Relaxed structures from a DFT study of Cl on O's site in amorphous InGaZnO4 (cooled at 270 K/ps)

They can include metastable forms and reference structures, such as a clean host or a free molecule. Learned potentials proposed many of the starting structures, and made any amorphous part.

A periodic cell (1 Cl, 24 Ga, 24 In, 95 O and 24 Zn atoms, charge +1), relaxed in r2SCAN:
168
Lattice="12.9061 0 0 0 12.9061 0 0 0 12.9061" pbc="T T T"
Zn 5.501 3.318 0.045
O 2.494 7.205 0.149
Zn 2.654 3.136 0.324
Zn 6.3 7.449 0.348
O 4.155 9.79 0.294
O 6.283 12.347 0.509
O 4.205 1.867 0.621
Ga 3.088 11.2 0.626
O 9.841 4.323 0.746
Ga 10.665 10.405 0.745
O 7.193 2.831 0.959
O 11.964 6.127 1.019
O 11.218 12.13 1.039
Zn 10.193 2.451 1.168
In 1.102 6.026 1.151
O 8.895 10.464 1.278
In 7.811 4.774 1.43
O 11.69 9.071 1.391
Zn 0.6 1.887 1.691
O 4.956 7.144 1.662
In 3.248 8.419 1.682
O 1.869 4.167 1.802
O 1.899 10.287 1.81
O 9.169 1.025 2.046
O 3.855 12.164 2.032
O 8.145 7.442 2.181
Zn 7.346 1.41 2.343
O 11.734 1.816 2.282
Zn 10.857 5.277 2.307
Ga 4.013 1.26 2.417
Ga 8.177 9.253 2.431
Zn 5.807 11.859 2.421
Ga 10.729 0.229 2.542
O 2.057 1.125 2.602
O 1.511 7.526 2.763
O 6.521 10.072 2.826
In 0.221 9.221 2.965
O 5.707 0.78 3.143
O 4.163 3.044 3.155
O 9.081 4.967 3.197
O 6.511 5.169 3.209
In 2.011 11.913 3.191
Ga 5.117 6.45 3.324
Ga 2.774 4.231 3.434
O 0.013 11.335 3.526
O 12.139 4.899 3.712
O 3.855 8.743 3.746
Ga 7.882 6.553 3.804
O 11.754 7.831 3.883
O 9.304 9.787 3.892
Zn 5.791 3.486 4.025
O 3.556 5.819 4.05
O 7.556 2.496 4.121
Ga 5.575 9.206 4.174
O 6.29 7.495 4.379
O 10.403 12.549 4.361
Ga 8.925 3.67 4.555
O 1.707 3.489 4.69
O 3.034 12.825 4.677
Zn 2.026 1.584 4.832
In 12.501 3.17 4.825
Ga 12.347 6.351 4.783
Ga 10.332 8.52 4.783
Ga 8.993 11.37 4.81
O 7.451 12.351 4.787
O 10.459 2.803 4.963
O 9.186 7.109 4.956
In 2.5 7.658 4.953
O 0.104 1.185 5.137
O 1.059 9.246 5.122
In 12.316 12.218 5.284
Ga 6.844 1.251 5.446
O 1.036 6.331 5.72
O 5.484 10.201 5.68
Zn 10.068 1.197 5.817
O 5.638 2.863 5.915
O 8.379 4.692 5.993
O 11.32 6.205 6.334
O 11.132 9.357 6.256
Ga 6.741 11.402 6.39
O 8.568 10.771 6.521
In 3.806 12.764 6.522
O 8.288 1.525 6.636
Ga 9.501 6.042 6.568
Ga 0.121 9.667 6.619
O 5.824 0.199 6.653
O 2.719 1.646 6.811
Zn 4.01 3.157 6.94
O 0.152 3.557 6.9
Zn 6.726 4.16 6.93
Ga 1.26 5.022 7.001
O 5.782 5.79 7.02
O 3.213 7.969 7.044
O 0.028 11.47 7.072
O 10.47 0.037 7.354
O 2.976 4.718 7.477
O 8.78 7.456 7.513
In 4.547 9.584 7.574
O 3.197 11.191 7.562
Zn 6.969 7.057 7.755
Zn 12.08 7.131 7.844
In 9.6 9.425 7.803
O 6.217 10.759 8.063
Ga 8.918 0.676 8.157
In 4.164 6.36 8.179
O 0.436 8.769 8.228
In 1.374 2.03 8.322
Zn 11.758 3.922 8.374
O 10.003 4.912 8.427
O 0.165 5.59 8.527
O 5.555 8.073 8.656
In 12.088 12.626 8.745
O 12.274 1.923 8.836
O 7.077 3.573 8.825
O 4.292 2.544 8.87
Zn 2.251 8.536 8.871
O 10.852 8.047 9.009
O 7.496 0.134 9.194
Ga 8.886 3.658 9.171
In 6.075 1.688 9.298
O 9.555 1.986 9.275
O 10.963 10.831 9.287
O 1.452 0.079 9.425
Zn 3.03 11.752 9.437
O 8.458 9.635 9.571
Ga 6.3 11.651 9.596
Zn 9.581 6.741 9.656
O 7.644 6.608 9.777
O 2.634 6.839 9.81
O 3.348 9.838 9.759
O 1.814 3.315 9.932
O 4.749 5.193 9.932
O 4.857 12.809 10.016
Ga 3.61 3.693 10.108
In 12.213 9.286 10.062
In 0.774 6.076 10.419
In 6.843 8.476 10.41
Zn 11.071 1.967 10.534
Ga 9.63 10.545 10.611
In 6.715 5.047 10.687
O 11.582 3.881 10.875
O 11.872 0.17 10.952
O 8.609 4.022 11.023
O 6.084 10.481 10.968
O 12.805 7.715 11.235
Zn 4.256 9.396 11.344
O 6.226 2.054 11.396
Zn 0.473 3.389 11.44
In 1.023 0.194 11.496
O 10.098 6.448 11.542
O 5.171 7.633 11.541
O 8.893 11.84 11.62
In 3.666 6.239 11.678
Cl 0.789 10.553 11.674
Ga 10.209 4.668 11.858
O 10.68 9.637 11.876
O 3.865 4.042 11.986
In 4.93 0.392 12.147
Zn 8.045 2.221 12.082
O 1.249 5.029 12.095
O 9.9 1.829 12.226
O 2.946 12.433 12.169
Zn 10.381 12.882 12.32
O 7.528 8.686 12.454
O 1.042 1.972 12.657
In 11.316 7.665 12.715
In 7.365 10.759 12.696
O 6.506 5.322 12.781

A periodic cell (1 Cl, 24 Ga, 24 In, 95 O and 24 Zn atoms, charge +1), relaxed in HSE06:
168
Lattice="12.9061 0 0 0 12.9061 0 0 0 12.9061" pbc="T T T"
Zn 5.513 3.327 0.028
Zn 2.637 3.18 0.215
O 2.516 7.102 0.163
O 4.154 9.744 0.26
Zn 6.335 7.479 0.366
O 6.244 12.302 0.467
O 4.187 1.892 0.576
Ga 3.113 11.161 0.58
O 9.858 4.282 0.776
Ga 10.642 10.394 0.75
O 7.195 2.788 0.981
O 11.96 6.131 1.039
O 11.2 12.105 1.048
Zn 10.272 2.401 1.202
In 1.083 5.982 1.154
O 8.869 10.467 1.262
In 7.82 4.705 1.445
O 11.657 9.052 1.391
O 4.961 7.166 1.652
In 3.227 8.389 1.656
O 1.914 10.244 1.74
Zn 0.721 2.045 1.753
O 1.811 4.08 1.796
O 3.836 12.149 2.027
O 9.249 1.021 2.148
O 8.124 7.489 2.181
O 11.837 1.763 2.275
Zn 10.847 5.284 2.332
Ga 4.054 1.326 2.359
Zn 7.409 1.39 2.386
Zn 5.804 11.843 2.375
Ga 8.174 9.295 2.458
Ga 10.822 0.194 2.597
O 2.142 1.143 2.734
O 1.484 7.524 2.731
O 6.499 10.066 2.829
In 0.197 9.207 2.935
O 5.694 0.763 3.095
O 4.183 3.08 3.132
In 2.011 11.894 3.061
O 9.056 4.956 3.208
O 6.501 5.169 3.181
Ga 5.095 6.429 3.293
Ga 2.754 4.206 3.427
O 0 11.331 3.377
O 12.132 4.939 3.745
O 3.821 8.731 3.728
Ga 7.863 6.559 3.771
O 11.745 7.846 3.894
O 9.331 9.816 3.887
O 3.518 5.814 3.993
O 7.534 2.507 4.119
Zn 5.788 3.51 4.057
Ga 5.55 9.17 4.146
O 6.258 7.468 4.357
O 10.568 12.506 4.417
O 1.654 3.471 4.648
Ga 8.913 3.655 4.587
Ga 12.356 6.391 4.809
Ga 10.311 8.527 4.775
Ga 9.109 11.407 4.847
O 7.546 12.362 4.767
Zn 1.845 1.563 4.857
In 12.459 3.274 4.935
O 9.169 7.112 4.927
O 10.447 2.819 4.997
In 2.477 7.691 4.956
O 2.192 12.473 4.993
O 1 9.244 5.126
In 12.706 12.197 5.212
Ga 6.882 1.249 5.441
O 12.814 1.281 5.36
O 5.477 10.168 5.645
O 1.047 6.35 5.747
Zn 10.262 1.143 5.837
O 5.652 2.89 5.936
O 8.388 4.697 6.014
O 11.319 6.187 6.345
O 11.108 9.26 6.296
Ga 6.743 11.389 6.29
O 5.697 0.139 6.386
In 3.691 12.72 6.376
Ga 9.495 6.067 6.533
O 8.57 10.731 6.491
O 8.317 1.531 6.597
Ga 0.062 9.635 6.64
O 2.719 1.65 6.753
Zn 4.006 3.158 6.937
O 0.191 3.623 6.968
Zn 6.736 4.174 6.959
O 5.799 5.811 7.029
O 3.235 7.989 7.041
Ga 1.273 5.096 7.091
O 12.872 11.43 7.079
O 10.422 0.027 7.438
O 2.997 4.751 7.506
O 8.789 7.463 7.493
In 4.578 9.607 7.563
O 3.261 11.213 7.567
Zn 6.985 7.077 7.759
In 9.587 9.422 7.805
Zn 12.035 7.125 7.875
O 6.227 10.823 7.997
Ga 8.889 0.729 8.143
In 4.197 6.394 8.172
O 0.43 8.752 8.244
In 1.363 2.019 8.289
Zn 11.782 3.941 8.465
O 10.018 4.923 8.482
O 0.18 5.642 8.598
O 5.577 8.11 8.652
In 12.064 12.62 8.731
O 12.278 1.913 8.829
Zn 2.264 8.551 8.85
O 4.302 2.562 8.86
O 7.085 3.607 8.863
O 10.835 8.053 9.046
O 7.432 0.193 9.132
Ga 8.893 3.682 9.21
O 9.517 2.002 9.303
O 10.992 10.816 9.305
O 1.462 0.098 9.415
In 6.07 1.746 9.357
Zn 3.045 11.775 9.419
Ga 6.282 11.683 9.546
O 8.468 9.659 9.56
Zn 9.609 6.706 9.683
O 3.355 9.85 9.742
O 7.665 6.627 9.786
O 2.663 6.855 9.83
O 1.817 3.31 9.892
O 4.779 5.217 9.913
Ga 3.599 3.744 10.048
O 4.856 12.832 10.026
In 12.218 9.278 10.069
In 6.88 8.495 10.396
Zn 11.04 1.932 10.531
In 0.82 6.126 10.479
Ga 9.654 10.541 10.606
In 6.732 5.086 10.7
O 11.885 0.167 10.944
O 11.557 3.839 10.871
O 6.107 10.497 10.915
O 8.601 4.032 11.061
O 12.814 7.738 11.27
Zn 4.306 9.4 11.3
O 6.23 2.047 11.428
Zn 0.46 3.356 11.392
In 1.028 0.2 11.479
O 5.224 7.63 11.53
O 10.128 6.416 11.572
Cl 0.798 10.572 11.643
O 8.911 11.842 11.6
In 3.73 6.259 11.665
O 3.868 4.078 11.932
Ga 10.218 4.638 11.89
O 10.675 9.628 11.885
In 4.922 0.394 12.132
Zn 8.06 2.227 12.114
O 1.188 4.984 12.106
O 2.948 12.437 12.18
O 9.908 1.812 12.26
Zn 10.406 12.87 12.333
O 7.536 8.71 12.422
O 1.062 1.963 12.65
In 11.315 7.659 12.724
In 7.386 10.77 12.65
O 6.517 5.277 12.796

A periodic cell (24 Ga, 24 In, 96 O and 24 Zn atoms), relaxed in r2SCAN:
168
Lattice="12.9061 0 0 0 12.9061 0 0 0 12.9061" pbc="T T T"
Zn 5.495 2.924 0.074
Zn 2.709 2.895 0.239
O 2.613 7.146 0.207
Zn 6.398 7.351 0.331
O 4.208 1.567 0.582
O 6.33 12.141 0.68
O 9.94 4.254 0.779
Ga 10.679 10.396 0.767
O 7.24 2.745 1.007
O 12.048 6.068 0.997
O 11.261 12.112 0.994
In 1.187 5.964 1.146
Zn 10.37 2.381 1.251
O 8.925 10.415 1.314
O 11.646 9.019 1.422
In 7.879 4.694 1.458
O 1.671 10.004 1.547
In 3.291 8.504 1.64
Zn 0.728 2.063 1.703
O 1.858 4.012 1.724
O 5.055 7.355 1.701
O 9.346 0.96 2.132
O 4.037 12.16 2.138
Zn 10.904 5.273 2.317
O 8.225 7.426 2.271
Ga 4.142 1.216 2.442
Zn 7.518 1.357 2.383
O 11.9 1.745 2.395
Ga 8.244 9.229 2.519
Ga 10.912 0.112 2.625
Zn 5.978 11.816 2.633
In 2.038 11.893 2.603
O 2.167 1.156 2.651
O 1.525 7.466 2.787
O 6.567 9.979 2.904
O 4.275 3.044 3.008
In 0.173 9.133 2.971
O 9.13 4.931 3.234
O 6.537 5.148 3.164
Ga 5.133 6.401 3.241
O 0.028 11.355 3.188
O 5.836 0.79 3.295
Ga 2.814 4.13 3.357
O 12.175 4.843 3.72
O 3.8 8.84 3.726
Ga 7.883 6.5 3.849
O 3.552 5.763 3.901
O 11.71 7.714 3.877
O 9.399 9.74 3.947
Zn 5.85 3.486 4.011
O 7.612 2.498 4.076
Ga 5.566 9.111 4.192
O 6.234 7.396 4.405
O 10.612 12.417 4.438
O 1.737 3.38 4.593
Ga 8.986 3.607 4.593
O 7.55 12.209 4.736
O 2.242 12.341 4.713
Zn 1.938 1.46 4.755
In 12.517 3.119 4.834
Ga 12.381 6.284 4.81
Ga 10.315 8.4 4.829
In 2.483 7.646 4.88
Ga 9.141 11.317 4.918
O 10.493 2.732 5.053
O 9.107 7.064 5.082
O 0.942 9.223 5.09
In 0.019 12.103 5.094
Ga 6.795 1.142 5.279
O 0.04 1.186 5.424
O 1.087 6.291 5.713
O 5.521 10.07 5.728
Zn 10.182 1.034 5.811
O 5.639 2.802 5.844
O 8.402 4.62 6.013
In 3.659 12.492 6.219
O 5.642 0.033 6.295
O 11.107 9.167 6.333
O 11.348 6.157 6.351
Ga 6.736 11.341 6.39
O 8.225 1.402 6.519
Ga 9.533 5.935 6.645
Ga 0.039 9.607 6.633
O 8.539 10.654 6.574
O 2.752 1.472 6.692
Zn 4.048 2.967 6.936
O 0.242 3.564 6.893
Zn 6.752 4.011 6.933
Ga 1.332 5.033 7.047
O 5.87 5.699 7.032
O 3.273 7.842 6.97
O 12.854 11.409 7.023
O 3.037 10.969 7.345
O 3.044 4.608 7.445
O 10.294 12.86 7.422
In 4.564 9.513 7.598
O 8.876 7.346 7.668
Zn 7.044 6.925 7.834
Zn 12.02 7.127 7.887
In 9.642 9.367 7.88
Ga 8.771 0.714 8.136
O 6.029 10.928 8.116
In 1.325 1.947 8.158
In 4.242 6.241 8.161
O 0.438 8.753 8.235
Zn 11.803 3.891 8.348
O 10.063 4.853 8.385
O 0.196 5.602 8.53
O 5.606 8.014 8.656
Zn 2.251 8.334 8.684
In 11.952 12.612 8.653
O 12.235 1.914 8.771
O 7.132 3.504 8.795
O 4.328 2.411 8.863
Zn 2.364 11.349 9.102
O 7.374 0.134 9.199
Ga 8.918 3.65 9.172
O 10.951 8.038 9.18
O 9.505 1.942 9.305
O 10.971 10.768 9.276
O 1.274 12.895 9.321
In 6.053 1.677 9.617
O 8.484 9.54 9.623
O 3.275 9.728 9.601
Zn 9.581 6.749 9.716
Ga 6.155 11.685 9.748
O 1.839 3.166 9.833
O 2.658 6.762 9.762
O 7.638 6.472 9.851
O 4.741 5.096 9.952
Ga 3.614 3.575 10.084
In 12.369 9.399 10.177
In 0.739 6.171 10.417
In 6.882 8.361 10.439
Zn 11.073 1.977 10.506
Ga 9.666 10.496 10.618
O 5.019 12.871 10.656
In 6.731 4.855 10.78
O 11.737 0.123 10.88
O 11.689 3.867 10.872
O 8.81 4.086 11.008
O 6.073 10.335 10.977
Zn 4.288 9.261 11.148
O 0.829 10.707 11.191
O 6.491 2.722 11.329
In 0.823 0.107 11.443
Zn 0.597 3.401 11.361
O 0.097 7.84 11.387
In 3.651 6.112 11.648
O 10.253 6.441 11.553
O 5.148 7.564 11.561
O 8.878 11.779 11.614
Ga 10.358 4.664 11.898
O 10.781 9.675 11.893
O 3.901 3.873 11.988
O 1.392 5.07 11.996
Zn 8.222 2.396 12.125
O 10.011 1.833 12.288
Zn 10.316 12.86 12.334
O 7.606 8.613 12.445
O 0.995 1.967 12.608
Ga 1.923 10.482 12.649
In 11.392 7.665 12.737
In 7.413 10.666 12.706
In 4.428 12.396 12.742
O 6.688 5.411 12.843
O 3.717 10.029 12.808
O 2.252 12.332 12.786

A periodic cell (1 Cl, 24 Ga, 24 In, 95 O and 24 Zn atoms, charge -1), relaxed in r2SCAN:
168
Lattice="12.9061 0 0 0 12.9061 0 0 0 12.9061" pbc="T T T"
Zn 5.511 3.319 0.024
O 2.489 7.272 0.141
Zn 2.674 3.087 0.33
Zn 6.184 7.349 0.326
O 4.083 9.827 0.355
O 6.25 12.324 0.504
O 4.223 1.858 0.602
O 9.839 4.434 0.637
Ga 2.925 11.196 0.635
Ga 10.626 10.457 0.776
O 7.194 2.874 0.943
O 11.989 6.224 0.903
Zn 10.196 2.552 1.099
In 1.116 6.064 1.128
O 11.095 12.197 1.091
O 8.852 10.408 1.298
In 7.818 4.832 1.402
O 11.669 9.113 1.401
Zn 0.562 1.857 1.667
O 1.938 4.228 1.745
O 4.918 7.047 1.694
In 3.259 8.404 1.734
O 3.762 12.166 2.018
O 9.147 1.209 2.065
O 1.97 10.205 2.062
Zn 10.884 5.367 2.205
O 8.161 7.371 2.246
Zn 7.308 1.425 2.33
O 11.704 1.915 2.263
Ga 3.985 1.222 2.388
Ga 8.153 9.188 2.44
Zn 5.712 11.817 2.377
Ga 10.662 0.338 2.561
O 2.027 1.127 2.578
O 1.505 7.461 2.775
O 6.483 10.033 2.79
In 0.22 9.228 2.994
O 5.69 0.753 3.054
O 4.173 3.008 3.147
O 9.125 4.955 3.143
O 6.537 5.117 3.245
In 1.936 11.932 3.288
Ga 2.806 4.225 3.396
Ga 5.15 6.417 3.372
O 12.121 4.936 3.651
O 12.876 11.334 3.661
O 3.918 8.628 3.781
Ga 7.92 6.491 3.891
O 11.716 7.838 3.881
O 9.207 9.771 3.937
Zn 5.805 3.396 4.032
O 3.602 5.761 4.099
O 7.583 2.435 4.209
Ga 5.611 9.169 4.177
O 10.327 12.582 4.291
O 6.328 7.464 4.415
Ga 8.926 3.68 4.49
O 1.717 3.478 4.62
In 12.525 3.178 4.727
O 3.118 12.864 4.659
Zn 2.031 1.585 4.834
Ga 12.33 6.357 4.777
Ga 10.307 8.538 4.807
Ga 8.956 11.428 4.763
O 7.372 12.358 4.802
In 2.503 7.577 4.932
O 0.109 1.183 4.964
O 10.472 2.911 5.02
O 9.183 7.12 5.05
O 1.107 9.174 5.042
In 12.143 12.309 5.401
Ga 6.939 1.224 5.594
O 1.038 6.26 5.675
O 5.525 10.203 5.661
O 8.307 4.766 5.862
O 5.669 2.818 5.952
Zn 10.116 1.462 6.079
O 11.13 9.453 6.213
O 11.335 6.243 6.347
Ga 6.748 11.417 6.429
Ga 0.167 9.662 6.513
O 8.589 10.868 6.52
In 3.787 12.732 6.544
Ga 9.536 5.953 6.647
O 5.815 0.185 6.762
O 8.354 1.272 6.838
O 2.714 1.617 6.814
O 0.195 3.509 6.845
Zn 6.746 4.163 6.908
Zn 4.016 3.12 6.957
Ga 1.238 5.011 7.013
O 3.284 7.931 6.988
O 0.207 11.44 6.989
O 10.813 0.083 7.15
O 5.842 5.799 7.073
O 2.978 4.699 7.438
In 4.629 9.513 7.487
O 8.888 7.406 7.65
O 3.341 11.141 7.65
In 9.592 9.542 7.808
Zn 7.04 7.023 7.87
Zn 12.031 7.207 7.868
O 0.532 8.631 8.009
O 10.001 4.593 8.141
O 6.323 10.634 8.081
In 4.17 6.317 8.173
Ga 9.147 0.194 8.299
In 1.378 1.973 8.341
Zn 11.783 3.811 8.297
O 0.1 5.572 8.507
O 5.525 8.039 8.679
O 4.368 2.502 8.849
O 7.123 3.495 8.768
Zn 2.286 8.543 8.782
In 12.195 12.384 8.827
O 12.306 1.883 8.859
O 10.969 8.382 9.002
O 10.027 11.474 9.042
Ga 8.949 3.425 9.071
O 7.496 0.006 9.222
In 6.155 1.59 9.201
O 9.586 1.74 9.291
O 1.528 0.09 9.482
Zn 3.051 11.733 9.522
Ga 6.26 11.587 9.6
O 2.629 6.816 9.728
O 8.537 9.293 9.749
Zn 9.468 7.32 9.796
O 1.883 3.256 9.925
O 4.769 5.149 9.921
O 7.608 6.613 9.856
In 12.512 9.683 9.906
O 3.082 9.835 9.932
O 4.857 12.776 9.989
Ga 3.67 3.625 10.099
In 0.69 6.264 10.341
Zn 11.114 1.935 10.526
In 6.69 8.427 10.489
In 6.762 4.929 10.605
Ga 9.522 10.585 10.623
O 11.605 3.871 10.865
O 8.69 3.994 10.898
O 11.885 0.161 11.009
O 6.019 10.427 10.978
O 0.027 8.019 11.118
O 6.244 2.062 11.338
Zn 0.534 3.482 11.375
O 10.271 6.554 11.401
Zn 4.076 9.348 11.432
In 1.041 0.23 11.536
In 3.535 6.176 11.637
O 5.019 7.613 11.572
Ga 10.227 4.761 11.732
O 8.779 11.822 11.716
O 10.689 9.797 11.868
O 3.86 4.014 11.979
O 1.287 5.173 11.964
In 4.942 0.38 12.117
Zn 8.05 2.215 12.057
O 2.999 12.447 12.131
O 9.892 1.827 12.217
Zn 10.336 12.869 12.295
O 7.413 8.624 12.531
Cl 0.681 10.852 12.495
In 11.452 7.836 12.59
O 1.034 2.049 12.651
O 6.537 5.311 12.71
In 7.29 10.695 12.743

A periodic cell (1 Cl, 24 Ga, 24 In, 95 O and 24 Zn atoms, charge -1), relaxed in HSE06:
168
Lattice="12.9061 0 0 0 12.9061 0 0 0 12.9061" pbc="T T T"
Zn 5.508 3.303 0.026
O 2.508 7.243 0.143
Zn 2.67 3.095 0.31
Zn 6.186 7.347 0.315
O 4.037 9.818 0.339
O 6.224 12.288 0.469
O 4.209 1.851 0.589
Ga 2.897 11.193 0.619
O 9.84 4.427 0.659
Ga 10.608 10.437 0.773
O 12.006 6.227 0.904
O 7.19 2.874 0.957
Zn 10.206 2.532 1.099
In 1.125 6.061 1.119
O 11.059 12.175 1.091
O 8.836 10.387 1.282
In 7.821 4.813 1.412
O 11.674 9.112 1.396
Zn 0.567 1.812 1.644
O 1.958 4.244 1.73
O 4.923 7.079 1.697
In 3.248 8.404 1.728
O 3.74 12.16 2
O 9.147 1.21 2.091
O 1.957 10.198 2.057
O 11.711 1.869 2.231
Zn 10.894 5.367 2.212
O 8.153 7.379 2.241
Zn 5.691 11.801 2.34
Ga 3.982 1.219 2.373
Zn 7.311 1.428 2.357
Ga 8.14 9.192 2.441
Ga 10.654 0.322 2.559
O 2.03 1.114 2.585
O 1.502 7.467 2.755
O 6.472 10.023 2.789
O 5.679 0.733 3.024
In 0.219 9.224 2.994
O 4.174 3 3.146
O 9.11 4.951 3.15
O 6.531 5.113 3.235
In 1.95 11.915 3.28
Ga 2.807 4.216 3.384
Ga 5.146 6.406 3.353
O 12.111 4.939 3.676
O 0 11.326 3.68
O 3.901 8.634 3.78
Ga 7.913 6.495 3.872
O 11.714 7.839 3.884
O 9.21 9.762 3.928
Zn 5.795 3.396 4.055
O 3.596 5.76 4.074
O 7.577 2.437 4.226
Ga 5.601 9.152 4.162
O 10.356 12.547 4.287
O 6.316 7.451 4.399
Ga 8.929 3.679 4.502
O 1.712 3.465 4.592
O 3.074 12.836 4.688
Zn 2.013 1.573 4.831
In 12.53 3.204 4.769
Ga 12.335 6.367 4.786
Ga 10.296 8.524 4.804
Ga 8.976 11.414 4.765
O 7.407 12.357 4.797
In 2.502 7.577 4.924
O 0.088 1.209 4.996
O 10.476 2.903 5.015
O 9.171 7.108 5.041
O 1.089 9.142 5.043
In 12.166 12.321 5.394
Ga 6.958 1.217 5.604
O 1.047 6.264 5.675
O 5.551 10.175 5.65
O 8.329 4.744 5.891
O 5.676 2.825 5.972
Zn 10.139 1.472 6.108
O 11.117 9.416 6.22
O 11.333 6.253 6.349
Ga 6.758 11.409 6.401
Ga 0.147 9.645 6.504
O 8.593 10.837 6.506
In 3.786 12.742 6.547
Ga 9.536 5.958 6.649
O 5.809 0.164 6.704
O 8.371 1.25 6.837
O 2.712 1.616 6.835
O 0.208 3.549 6.847
Zn 6.755 4.164 6.929
Zn 4.015 3.119 6.977
Ga 1.252 5.04 7.035
O 3.3 7.941 6.986
O 0.186 11.419 6.972
O 5.853 5.802 7.096
O 10.842 0.099 7.185
O 2.991 4.722 7.446
In 4.65 9.52 7.46
O 8.888 7.412 7.639
O 3.381 11.149 7.654
In 9.586 9.53 7.807
Zn 7.043 7.04 7.878
Zn 12.023 7.214 7.873
O 0.528 8.635 8.011
O 6.325 10.654 8.062
O 10.009 4.611 8.164
In 4.186 6.329 8.176
Ga 9.149 0.206 8.316
In 1.366 1.973 8.344
Zn 11.8 3.845 8.314
O 0.12 5.6 8.527
O 5.523 8.061 8.673
O 7.138 3.507 8.8
Zn 2.301 8.55 8.753
In 12.186 12.333 8.83
O 12.316 1.959 8.878
O 4.402 2.516 8.862
O 10.962 8.386 9.009
O 10.002 11.469 9.032
Ga 8.96 3.451 9.097
O 7.48 0.027 9.215
In 6.172 1.618 9.258
O 9.575 1.759 9.295
O 1.506 0.091 9.465
Zn 3.041 11.732 9.519
Ga 6.247 11.603 9.578
O 2.652 6.825 9.729
O 8.537 9.287 9.743
Zn 9.468 7.336 9.827
O 1.907 3.244 9.916
O 4.784 5.157 9.926
O 7.604 6.632 9.862
In 12.512 9.675 9.898
O 3.026 9.843 9.949
O 4.856 12.788 9.998
Ga 3.682 3.638 10.094
In 0.724 6.3 10.345
Zn 11.107 1.942 10.525
In 6.684 8.442 10.48
In 6.772 4.96 10.618
Ga 9.53 10.57 10.614
O 11.594 3.868 10.909
O 8.687 4.015 10.92
O 6.022 10.432 10.948
O 11.883 0.164 10.98
O 0.024 8.03 11.119
Zn 0.539 3.492 11.35
O 6.241 2.048 11.368
O 10.267 6.561 11.434
Zn 4.065 9.34 11.415
In 1.034 0.236 11.511
In 3.55 6.177 11.633
O 5.021 7.611 11.557
O 8.788 11.803 11.704
Ga 10.229 4.771 11.759
O 1.291 5.179 11.942
O 10.681 9.783 11.871
O 3.868 4.026 11.972
In 4.922 0.365 12.117
Zn 8.05 2.226 12.081
O 2.983 12.447 12.118
O 9.883 1.812 12.224
Zn 10.343 12.86 12.283
O 7.395 8.637 12.509
Cl 0.65 10.91 12.527
O 1.038 2.042 12.63
In 11.466 7.835 12.596
O 6.557 5.309 12.719
In 7.297 10.694 12.713
